Relaxed crystal structures

TbBiO3 (R3c), relaxed in HSE06:
{"group": "R3c", "cell": {"a": 6.118, "c": 15.357}, "sites": [["Tb", "6a", 0, 0, 0], ["Bi", "6a", 0, 0, 0.2055], ["O", "18b", 0.0579, 0.2896, 0.1128]]}
